Relaxed structures from a DFT study of these cases:
- solid Hf(C6H7N2)2(NMe2)2 (C6H7N2 has SMILES CN=c1cccc[n-]1); molecular crystal, 2 formula units per primitive cell, hypothetical packing copied from the Ti analogue
- gaseous Hf(C6H7N2)2(NMe2)2 (C6H7N2 has SMILES CN=c1cccc[n-]1); 2 formula units per primitive cell, hypothetical packing copied from the Ti analogue

They can include metastable forms, forms that only their symmetry keeps from distorting, and reference structures, such as a clean host or a free molecule. Many lattices were held, and may come from another functional.

The crystal (HfC16H26N6), relaxed in rev-vdW-DF2 with the lattice free:
{"group": "Fdd2", "cell": {"a": 8.665, "b": 31.297, "c": 13.495}, "sites": [["C", "16b", 0.0277, 0.389, 0.7743], ["C", "16b", 0.0458, 0.1763, 0.7944], ["C", "16b", 0.0599, 0.0673, 0.1383], ["C", "16b", 0.0693, 0.197, 0.4625], ["C", "16b", 0.0708, 0.2812, 0.6807], ["C", "16b", 0.0849, 0.1019, 0.2044], ["C", "16b", 0.0862, 0.1634, 0.5292], ["C", "16b", 0.1072, 0.4537, 0.3236], ["H", "16b", 0.0037, 0.3433, 0.0835], ["H", "16b", 0.0098, 0.3626, 0.8261], ["H", "16b", 0.0182, 0.0425, 0.8129], ["H", "16b", 0.0298, 0.1422, 0.7745], ["H", "16b", 0.0336, 0.2828, 0.9625], ["H", "16b", 0.0595, 0.3708, 0.4506], ["H", "16b", 0.0827, 0.2182, 0.0089], ["H", "16b", 0.1041, 0.1919, 0.732], ["H", "16b", 0.1062, 0.2671, 0.7522], ["H", "16b", 0.1073, 0.3151, 0.6801], ["H", "16b", 0.1137, 0.0149, 0.3709], ["H", "16b", 0.116, 0.1691, 0.0718], ["H", "16b", 0.125, 0.1773, 0.859], ["Hf", "8a", 0, 0, 0.013], ["N", "16b", 0.0736, 0.4563, 0.6445], ["N", "16b", 0.0946, 0.2232, 0.1664], ["N", "16b", 0.0997, 0.3025, 0.3141]]}

A free molecule (16 C, 26 H, 1 Hf and 6 N atoms), relaxed in rev-vdW-DF2:
49
pbc="F F F"
H -2.133 -3.806 2.755
H -2.033 2.953 3.711
H 0.095 -3.967 3.915
H -4.032 3.161 2.196
H -2.356 -2.212 0.822
H -0.011 1.727 2.852
H 1.998 -2.556 3.147
H -3.974 2.152 -0.08
H 2.495 -0.736 -2.526
H 1.571 -1.261 -3.966
H 2.09 -2.461 -2.749
H -1.487 -1.974 -1.984
H -0.261 -3.191 -2.436
H -0.817 -1.997 -3.642
H 1.136 1.48 -3.109
H 2.757 2.147 -2.752
H 1.301 3.156 -2.516
H 2.175 2.115 0.916
H 1.922 3.531 -0.142
H 3.382 2.523 -0.34
H 3.621 0.014 0.832
H 3.126 -0.368 2.502
H 3.566 -1.682 1.375
H -2.269 0.263 -2.93
H -3.609 0.27 -1.753
H -2.936 1.811 -2.353
C -1.285 -3.202 2.433
C -2.028 2.524 2.71
C -0.038 -3.283 3.073
C -3.138 2.633 1.856
C -1.411 -2.323 1.362
C -0.908 1.848 2.237
C 1.029 -2.504 2.652
C -3.115 2.076 0.587
N 0.475 -1.218 -2.138
N 1.579 1.639 -1.05
N -0.395 -1.571 0.931
N -0.858 1.314 1.014
N 1.692 -0.764 0.977
N -1.681 0.767 -0.994
C 1.71 -1.426 -2.876
C -0.567 -2.131 -2.568
C 1.699 2.124 -2.415
C 2.295 2.485 -0.115
C 3.058 -0.7 1.447
C -2.67 0.78 -2.048
C 0.828 -1.625 1.558
C -1.942 1.397 0.171
Hf 0.354 0.072 -0.549
